Relaxed surfaces of LiS7Zr4 (P-3m1)

Miller indices refer to the conventional cell with roughly a = 3.6 Å, c = 20.9 Å. A slab's termination, or an adsorbate's site, needn't be the most stable one. Unless it was free, the lattice is the bulk crystal's, which may come from another functional.

A (0001) slab (LiS7Zr4), relaxed in r2SCAN+rVV10 with the first 6 atoms held:
12
Lattice="3.6542 0 0 -1.8271 3.1647 0 0 0 32.945" pbc="T T F"
Zr 0 2.11 11.967
S 1.827 1.055 13.407
S 0 0 16.345
Zr 0 2.11 17.775
S 1.827 1.055 19.353
Li 0 0 20.895
S 0 2.11 7.496
Zr 1.827 1.055 8.933
S 0 0 10.451
S 0 2.11 22.434
Zr 1.827 1.055 24.012
S 0 0 25.442
